Relaxed structures: I41/amd Sn(110) on Pnma TiB(101)

7 cells of Sn(110) on 4 of TiB(101), with [1-10] along [1-1-1]; the film is strained by +2.6% and −1.8% in the plane and −0.1% along its normal. The learned potential PET-MAD placed the film on the substrate, for up to three pairs of terminations. DFT then relaxed up to 6 Å on each side of the interface, with the rest of the substrate held and the rest of the film rigid, and the same atoms of each slab alone.

The interface (B64Sn42Ti64), relaxed in r2SCAN+rVV10:
170
Lattice="3.0472 7.6127 0 -9.1416 7.6127 0 0 0 38.4" pbc="T T F"
Ti -3.813 3.838 6.614
Ti -0.766 3.838 6.614
Ti -6.86 11.451 6.614
Ti -3.813 11.451 6.614
B -2.289 2.252 6.931
B 0.758 2.252 6.931
B -5.337 9.864 6.931
B -2.289 9.864 6.931
B -6.858 6.132 7.169
B -3.81 6.132 7.169
B -0.763 6.132 7.169
B 2.284 6.132 7.169
B -5.334 5.419 7.387
B -2.287 5.419 7.387
B 0.76 5.419 7.387
B -5.334 13.032 7.387
B -0.764 1.847 7.646
B -6.858 9.46 7.646
B -3.811 9.46 7.646
B -0.764 9.46 7.646
Ti -8.381 7.689 7.835
Ti -5.334 7.689 7.835
Ti -2.287 7.689 7.835
Ti 0.761 7.689 7.835
Ti -2.288 3.236 8.94
Ti 0.759 3.236 8.94
Ti -5.335 10.849 8.94
Ti -2.288 10.849 8.94
Ti -3.811 5.582 9.309
Ti -0.763 5.582 9.309
Ti -6.858 13.195 9.309
Ti -3.811 13.195 9.309
Ti -0.763 1.095 10.134
Ti -6.857 8.708 10.134
Ti -3.81 8.708 10.134
Ti -0.763 8.708 10.134
B -5.334 6.953 10.408
B -2.287 6.953 10.408
B 0.76 6.953 10.408
B -5.334 14.566 10.408
B -3.811 3.406 10.661
B -0.763 3.406 10.661
B -6.858 11.019 10.661
B -3.811 11.019 10.661
B -2.287 2.57 11.161
B 0.761 2.57 11.161
B -5.334 10.183 11.161
B -2.287 10.183 11.161
B -6.858 6.703 11.354
B -3.811 6.703 11.354
B -0.764 6.703 11.354
B 2.283 6.703 11.354
Ti -5.333 4.912 11.614
Ti -2.285 4.912 11.614
Ti 0.762 4.912 11.614
Ti -5.333 12.525 11.614
Ti -8.38 8.053 12.506
Ti -5.333 8.053 12.506
Ti -2.285 8.053 12.506
Ti 0.762 8.053 12.506
Ti -0.762 2.842 12.91
Ti -6.856 10.455 12.91
Ti -3.809 10.455 12.91
Ti -0.762 10.455 12.91
Ti -6.856 5.982 13.802
Ti -3.809 5.982 13.802
Ti -0.762 5.983 13.802
Ti 2.285 5.983 13.802
B -2.285 4.211 14.058
B 0.762 4.211 14.058
B -5.333 11.823 14.058
B -2.285 11.823 14.058
B -0.762 0.699 14.278
B -6.856 8.312 14.278
B -3.809 8.312 14.278
B -0.762 8.312 14.278
B -8.38 7.47 14.78
B -5.333 7.47 14.782
B -2.286 7.47 14.784
B 0.762 7.47 14.781
B -3.809 3.959 15.003
B -0.762 3.959 15.003
B -6.856 11.573 15.004
B -3.809 11.572 15.004
Ti -2.286 2.192 15.261
Ti 0.761 2.192 15.261
Ti -5.334 9.804 15.264
Ti -2.285 9.805 15.268
Ti -5.334 5.314 16.158
Ti -2.285 5.318 16.153
Ti 0.762 5.319 16.154
Ti -5.329 12.931 16.154
Ti -6.857 7.712 16.541
Ti -3.809 7.716 16.546
Ti -0.766 7.716 16.542
Ti 2.287 7.713 16.54
Ti -3.815 3.268 17.477
Ti -0.756 3.271 17.467
Ti -6.853 10.883 17.473
Ti -3.805 10.877 17.481
B -8.38 9.116 17.681
B -5.332 9.11 17.683
B -2.286 9.114 17.7
B 0.76 9.109 17.674
B -3.809 5.563 17.924
B -0.758 5.566 17.929
B -6.852 13.184 17.924
B -3.807 13.174 17.937
B -0.763 1.269 18.548
B -5.338 4.752 18.472
B -2.279 4.752 18.453
B 0.764 4.758 18.461
B -5.328 12.371 18.46
B -6.86 8.883 18.552
B -3.81 8.873 18.57
B -0.765 8.875 18.557
Ti -8.371 7.071 18.835
Ti -5.348 7.056 18.828
Ti -2.287 7.054 18.837
Ti 0.767 7.061 18.828
Ti -2.292 2.547 19.76
Ti 0.754 2.553 19.796
Ti -5.327 10.167 19.788
Ti -2.295 10.166 19.849
Ti -3.778 4.957 20.171
Ti -0.759 4.97 20.207
Ti -6.836 12.601 20.174
Ti -3.829 12.617 20.231
Sn -3.82 7.827 21.031
Sn -0.744 7.85 21.048
Sn -6.851 7.99 21.047
Sn 2.259 7.924 21.063
Sn -2.22 3.807 22.398
Sn -4.234 10.47 22.415
Sn 1.079 3.861 22.46
Sn -5.242 4.975 22.616
Sn -5.593 13.19 22.688
Sn -1.334 9.73 23.175
Sn -0.71 6.125 23.544
Sn -0.61 1.532 23.709
Sn -3.574 7.266 23.951
Sn -6.772 8.236 23.98
Sn 1.179 3.361 25.494
Sn -4.841 9.846 25.505
Sn -5.178 13.865 25.54
Sn -5.117 5.282 25.589
Sn -2.074 4.313 25.692
Sn 1.051 7.464 25.693
Sn -1.8 8.667 25.887
Sn -2.107 2.105 27.732
Sn 0.94 5.368 27.732
Sn -2.107 6.455 27.732
Sn -5.154 7.543 27.732
Sn -8.202 8.63 27.732
Sn -2.107 10.805 27.732
Sn -5.154 11.893 27.732
Sn -0.586 3.733 29.816
Sn -3.633 4.821 29.816
Sn -6.68 5.909 29.816
Sn 2.462 6.996 29.816
Sn -0.586 8.084 29.816
Sn -3.633 9.171 29.816
Sn -6.68 10.259 29.816
Sn -0.562 1.56 31.835
Sn -0.562 5.91 31.835
Sn -3.609 6.997 31.835
Sn -6.656 8.085 31.835
Sn -0.562 10.26 31.835
Sn -3.609 11.347 31.835
Sn -6.656 12.435 31.835

The strained slab of I41/amd Sn(110) alone (Sn42), relaxed in r2SCAN+rVV10:
42
Lattice="3.0472 7.6127 0 -9.1416 7.6127 0 0 0 24" pbc="T T F"
Sn -1.549 3.463 6.859
Sn -4.598 4.55 6.86
Sn 1.498 6.725 6.859
Sn -1.551 7.813 6.86
Sn -4.596 8.9 6.857
Sn -7.645 9.989 6.86
Sn -4.597 13.25 6.86
Sn -0.66 1.203 8.774
Sn -0.66 5.553 8.774
Sn -3.708 6.641 8.775
Sn -6.753 7.729 8.774
Sn -0.659 9.903 8.774
Sn -3.708 10.99 8.774
Sn -6.755 12.079 8.775
Sn 0.319 3.1 10.994
Sn -2.727 4.188 10.993
Sn -5.776 5.275 10.994
Sn 0.319 7.45 10.994
Sn -2.727 8.538 10.993
Sn -5.775 9.626 10.993
Sn -5.774 13.976 10.993
Sn -2.228 2.011 13.013
Sn 0.819 5.273 13.013
Sn -2.228 6.361 13.013
Sn -5.276 7.448 13.013
Sn -8.323 8.536 13.013
Sn -2.228 10.711 13.013
Sn -5.276 11.799 13.013
Sn -0.707 3.639 15.097
Sn -3.754 4.727 15.097
Sn -6.801 5.814 15.097
Sn 2.34 6.902 15.097
Sn -0.707 7.989 15.097
Sn -3.754 9.077 15.097
Sn -6.801 10.164 15.097
Sn -0.683 1.465 17.116
Sn -0.683 5.815 17.116
Sn -3.73 6.903 17.116
Sn -6.778 7.99 17.116
Sn -0.683 10.165 17.116
Sn -3.73 11.253 17.116
Sn -6.778 12.341 17.116

The interface (B64Sn42Ti64), relaxed in r2SCAN+rVV10:
170
Lattice="3.0472 7.6127 0 -9.1416 7.6127 0 0 0 40.32" pbc="T T F"
Ti -0.769 0.707 7.425
Ti -6.864 8.319 7.425
Ti -3.817 8.319 7.425
Ti -0.769 8.319 7.425
Ti -3.812 3.841 8.247
Ti -0.765 3.841 8.247
Ti -6.859 11.454 8.247
Ti -3.812 11.454 8.247
B -2.289 2.072 8.453
B 0.758 2.072 8.453
B -5.336 9.685 8.453
B -2.289 9.685 8.453
B -6.857 6.204 8.686
B -3.81 6.204 8.686
B -0.763 6.204 8.686
B 2.284 6.204 8.686
B -5.335 5.421 8.979
B -2.288 5.421 8.979
B 0.759 5.421 8.979
B -5.335 13.034 8.979
B -0.764 1.827 9.394
B -6.859 9.44 9.394
B -3.812 9.44 9.394
B -0.764 9.44 9.394
Ti -8.382 7.663 9.65
Ti -5.335 7.663 9.65
Ti -2.287 7.663 9.65
Ti 0.76 7.663 9.65
Ti -2.287 3.2 10.526
Ti 0.761 3.2 10.526
Ti -5.334 10.812 10.526
Ti -2.287 10.812 10.526
Ti -3.81 5.577 10.914
Ti -0.762 5.577 10.914
Ti -6.857 13.19 10.914
Ti -3.81 13.19 10.914
Ti -0.762 1.101 11.825
Ti -6.856 8.713 11.825
Ti -3.809 8.713 11.825
Ti -0.762 8.713 11.825
B -5.333 6.934 12.055
B -2.285 6.934 12.055
B 0.762 6.934 12.055
B -5.333 14.547 12.055
B -3.809 3.422 12.291
B -0.762 3.422 12.291
B -6.857 11.034 12.291
B -3.809 11.034 12.291
B -2.285 2.583 12.783
B 0.762 2.583 12.783
B -5.333 10.196 12.783
B -2.285 10.196 12.783
B -6.856 6.684 13.003
B -3.809 6.684 13.003
B -0.762 6.684 13.003
B 2.285 6.684 13.003
Ti -5.333 4.912 13.259
Ti -2.285 4.912 13.259
Ti 0.762 4.912 13.259
Ti -5.333 12.525 13.259
Ti -8.38 8.053 14.151
Ti -5.333 8.053 14.151
Ti -2.285 8.053 14.151
Ti 0.762 8.053 14.151
Ti -0.762 2.842 14.555
Ti -6.856 10.455 14.555
Ti -3.809 10.455 14.555
Ti -0.762 10.455 14.555
Ti -6.856 5.982 15.447
Ti -3.809 5.982 15.447
Ti -0.762 5.983 15.447
Ti 2.285 5.983 15.447
B -2.285 4.211 15.703
B 0.762 4.211 15.703
B -5.333 11.823 15.703
B -2.285 11.823 15.703
B -0.762 0.699 15.923
B -6.856 8.312 15.923
B -3.809 8.312 15.923
B -0.762 8.312 15.923
B -8.38 7.477 16.431
B -5.335 7.476 16.43
B -2.287 7.473 16.429
B 0.76 7.475 16.429
B -3.81 3.952 16.648
B -0.764 3.951 16.649
B -6.857 11.563 16.649
B -3.81 11.564 16.649
Ti -2.287 2.186 16.908
Ti 0.762 2.19 16.91
Ti -5.336 9.802 16.909
Ti -2.286 9.798 16.907
Ti -5.329 5.33 17.772
Ti -2.295 5.329 17.772
Ti 0.765 5.329 17.756
Ti -5.338 12.947 17.758
Ti -6.857 7.722 18.217
Ti -3.814 7.717 18.211
Ti -0.762 7.709 18.21
Ti 2.288 7.715 18.217
Ti -3.813 3.238 19.11
Ti -0.775 3.254 19.127
Ti -6.856 10.863 19.148
Ti -3.799 10.866 19.128
B -8.38 9.097 19.395
B -5.336 9.097 19.386
B -2.288 9.085 19.364
B 0.759 9.083 19.364
B -0.762 5.602 19.47
B -6.858 13.216 19.489
B -3.813 13.206 19.489
B -3.814 5.57 19.569
B 0.747 4.761 19.938
B -5.323 12.371 19.936
B -5.313 4.762 19.973
B -2.315 4.77 19.971
B -0.766 1.239 20.241
B -0.765 8.848 20.243
B -3.811 8.859 20.235
B -6.858 8.857 20.254
Ti -8.38 7.049 20.534
Ti -5.34 7.043 20.504
Ti -2.291 7.055 20.509
Ti 0.749 7.056 20.539
Ti -2.296 2.518 21.452
Ti 0.723 2.571 21.502
Ti -5.275 10.134 21.521
Ti -2.305 10.095 21.493
Sn -0.954 4.977 21.897
Sn -3.618 12.537 21.945
Sn -6.838 12.553 21.902
Sn -3.822 7.663 22.754
Sn -6.877 8.123 22.758
Sn 2.251 8.028 22.856
Sn -0.797 8.01 22.989
Sn -3.761 3.571 23.596
Sn -0.698 3.11 24.356
Sn -3.647 10.067 24.407
Sn -6.632 10.782 24.452
Sn -3.951 5.927 25.222
Sn -6.88 6.529 25.164
Sn 1.813 7.755 25.843
Sn -1.82 7.955 26.04
Sn -0.231 5.389 26.38
Sn -2.94 2.826 26.614
Sn -5.144 8.378 26.813
Sn -8.027 9.364 26.779
Sn -5.925 12.702 26.765
Sn -2.87 11.634 26.921
Sn 0.797 3.994 28.843
Sn -2.251 5.082 28.843
Sn -5.298 6.169 28.843
Sn -8.345 7.257 28.843
Sn 0.797 8.344 28.843
Sn -2.251 9.432 28.843
Sn -5.298 10.519 28.843
Sn -0.729 2.36 30.926
Sn -3.776 3.447 30.926
Sn -0.729 6.71 30.926
Sn -3.776 7.797 30.926
Sn -6.823 8.885 30.926
Sn -3.776 12.148 30.926
Sn -6.823 13.235 30.926
Sn -0.705 4.536 32.946
Sn -3.752 5.624 32.946
Sn -6.8 6.711 32.946
Sn 2.342 7.799 32.946
Sn -0.705 8.886 32.946
Sn -3.753 9.974 32.946
Sn -6.8 11.061 32.946

The interface (B64Sn42Ti64), relaxed in r2SCAN+rVV10:
170
Lattice="3.0472 7.6127 0 -9.1416 7.6127 0 0 0 40.32" pbc="T T F"
Ti -5.34 5.96 7.283
Ti -2.292 5.96 7.283
Ti 0.755 5.96 7.283
Ti -5.34 13.573 7.283
Ti -0.767 0.658 7.748
Ti -6.861 8.271 7.748
Ti -3.814 8.271 7.748
Ti -0.767 8.271 7.748
Ti -3.812 3.808 8.555
Ti -0.765 3.808 8.555
Ti -6.859 11.421 8.555
Ti -3.812 11.421 8.555
B -2.289 2.036 8.854
B 0.758 2.036 8.854
B -5.336 9.649 8.854
B -2.289 9.649 8.854
B -6.86 6.154 9.022
B -3.813 6.154 9.022
B -0.765 6.154 9.022
B 2.282 6.154 9.022
B -5.336 5.308 9.531
B -2.289 5.308 9.531
B 0.759 5.308 9.531
B -5.336 12.92 9.531
B -0.765 1.798 9.774
B -6.859 9.41 9.774
B -3.812 9.41 9.774
B -0.765 9.41 9.774
Ti -8.383 7.635 10.02
Ti -5.336 7.635 10.02
Ti -2.289 7.635 10.02
Ti 0.759 7.635 10.02
Ti -2.286 3.185 10.893
Ti 0.761 3.185 10.893
Ti -5.333 10.798 10.893
Ti -2.286 10.798 10.893
Ti -3.809 5.576 11.3
Ti -0.762 5.576 11.3
Ti -6.857 13.189 11.3
Ti -3.81 13.189 11.3
Ti -0.761 1.093 12.198
Ti -6.856 8.706 12.198
Ti -3.808 8.706 12.198
Ti -0.761 8.706 12.198
B -5.333 6.936 12.443
B -2.286 6.936 12.443
B 0.761 6.936 12.443
B -5.333 14.549 12.443
B -3.809 3.423 12.656
B -0.762 3.423 12.656
B -6.856 11.035 12.656
B -3.809 11.035 12.656
B -2.285 2.583 13.166
B 0.762 2.583 13.166
B -5.333 10.196 13.166
B -2.285 10.196 13.166
B -6.856 6.684 13.386
B -3.809 6.684 13.386
B -0.762 6.684 13.386
B 2.285 6.684 13.386
Ti -5.333 4.912 13.642
Ti -2.285 4.912 13.642
Ti 0.762 4.912 13.642
Ti -5.333 12.525 13.642
Ti -8.38 8.053 14.534
Ti -5.333 8.053 14.534
Ti -2.285 8.053 14.534
Ti 0.762 8.053 14.534
Ti -0.762 2.842 14.938
Ti -6.856 10.455 14.938
Ti -3.809 10.455 14.938
Ti -0.762 10.455 14.938
Ti -6.856 5.982 15.83
Ti -3.809 5.982 15.83
Ti -0.762 5.983 15.83
Ti 2.285 5.983 15.83
B -2.285 4.203 16.09
B 0.764 4.201 16.089
B -5.33 11.813 16.091
B -2.286 11.815 16.096
B -0.759 0.707 16.292
B -6.855 8.319 16.295
B -3.808 8.321 16.293
B -0.763 8.322 16.29
B -8.377 7.48 16.791
B -5.333 7.482 16.792
B -2.288 7.482 16.788
B 0.765 7.48 16.785
B -3.808 3.954 17.044
B -0.76 3.951 17.042
B -6.854 11.564 17.04
B -3.808 11.566 17.045
Ti -2.284 2.193 17.305
Ti 0.768 2.191 17.315
Ti -5.334 9.804 17.319
Ti -2.285 9.805 17.319
Ti 0.77 5.332 18.148
Ti -5.335 5.323 18.174
Ti -2.281 5.328 18.154
Ti -5.332 12.942 18.165
Ti -3.816 7.684 18.54
Ti -0.755 7.697 18.536
Ti 2.29 7.712 18.547
Ti -6.853 7.69 18.555
Ti -3.803 3.261 19.549
Ti -6.85 10.871 19.533
Ti -0.755 3.262 19.564
Ti -3.818 10.872 19.552
B -8.363 9.093 19.724
B -2.294 9.09 19.709
B 0.76 9.094 19.674
B -5.328 9.1 19.782
B -0.738 5.643 19.859
B -6.864 13.278 19.877
B -3.799 5.596 19.982
B -3.815 13.239 19.965
B -2.278 4.846 20.331
B -5.333 4.85 20.358
B 0.781 4.845 20.359
B -5.335 12.491 20.352
B -0.764 1.212 20.491
B -6.86 8.809 20.531
B -3.799 8.827 20.531
B -0.757 8.812 20.469
Ti -8.403 7.087 20.94
Ti -5.316 7.073 20.9
Ti -2.269 7.092 20.872
Ti 0.763 7.093 20.916
Sn -6.704 12.24 22.235
Sn -0.92 4.995 22.264
Sn -2.727 11.394 22.401
Sn -0.929 1.851 22.673
Sn -0.839 9.116 22.755
Sn -6.778 8.352 22.955
Sn -3.706 7.911 23.088
Sn 2.741 6.997 24.213
Sn -3.576 5.043 24.494
Sn -6.628 5.83 24.745
Sn -6.926 10.528 24.766
Sn -0.645 3.911 25.048
Sn -0.225 7.693 25.251
Sn -3.976 9.692 25.28
Sn -1.837 11.016 26.818
Sn -2.117 2.173 26.916
Sn -2.471 6.614 26.854
Sn -5.389 7.683 26.88
Sn -8.302 8.753 26.898
Sn -5.256 12.111 26.923
Sn 1.047 5.515 26.976
Sn 0.826 3.346 28.962
Sn -2.221 4.433 28.962
Sn -5.268 5.521 28.962
Sn 0.826 7.696 28.962
Sn -2.221 8.783 28.962
Sn -5.268 9.871 28.962
Sn -5.268 14.221 28.962
Sn -0.699 1.711 31.045
Sn -0.699 6.061 31.045
Sn -3.747 7.149 31.045
Sn -6.794 8.236 31.045
Sn -0.699 10.412 31.045
Sn -3.747 11.499 31.045
Sn -6.794 12.586 31.045
Sn -0.676 3.888 33.065
Sn -3.723 4.975 33.065
Sn -6.77 6.063 33.065
Sn 2.371 7.15 33.065
Sn -0.676 8.238 33.065
Sn -3.723 9.325 33.065
Sn -6.77 10.413 33.065
